Computed properties of Zr5Al2C2N (R-3m)

Zr5Al2C2N was modelled from Ti5Al2C2N (R-3m; itself a constructed crystal) by replacing Ti by Zr.

How was it computed?
Structure relaxed by r2SCAN in the program VASP. Relaxed separately: PBEsol (VASP) and the machine-learned potential PET-OMat-S.

Computing times, on virtual CPUs of a shared Intel Xeon server
Method | k-points | One run
r2SCAN (VASP) | 12×12×12 | 4.6 min on 16 CPUs
PBEsol (VASP) | 12×12×12 | 2.9 min on 8 CPUs
OFR2 (VASP) | 12×12×12 | 7.4 min on 8 CPUs
r2SCAN+rVV10 (VASP) | 12×12×12 | 11 min on 8 CPUs
PET-OMat-S | n/a | under 1 s on 1 CPU
One run is the wall time to compute the 10-atom cell from scratch, at fixed geometry with those k-points, plus any analysis of its bands, orbitals and charges, which differs between methods.

The formation energy's elemental references include diamond-cubic C. The density of states is a broadened average over interpolated bands, and can be 20% or more from the value at the Fermi level itself.

Where are the atoms?
The crystal is trigonal (R-3m). Its primitive cell in extended XYZ format, in Å:
10
Lattice="3.3111 0 0 -1.6556 -2.8675 0 0 1.9117 -17.0524" pbc="T T T"
C 1.656 0.956 -15.638
C 0 -1.912 -1.415
N 1.656 0.956 -8.526
Al 1.656 -0.956 -12.078
Al 0 0 -4.974
Zr 0 0 0
Zr 1.656 -0.956 -7.287
Zr 0 0 -9.766
Zr 1.656 -0.956 -2.611
Zr 0 0 -14.442

What does the calculation predict?
Formation energy (eV/atom): r2SCAN gives −1.030, PBEsol gives −0.973, PET-OMat-S gives −0.929
Volume per atom (Å³): r2SCAN gives 16.19, PBEsol gives 15.85, PET-OMat-S gives 16.26
Bulk modulus (GPa): PET-OMat-S gives 134
Density of states at E_F (states/eV per atom): r2SCAN gives 0.32, PBEsol gives 0.32

It has no band gap in r2SCAN, and the states at the Fermi level are mainly Zr d.

What is known of its stability?
At 0 K, PET-OMat-S finds no imaginary vibration in a supercell of 40 atoms.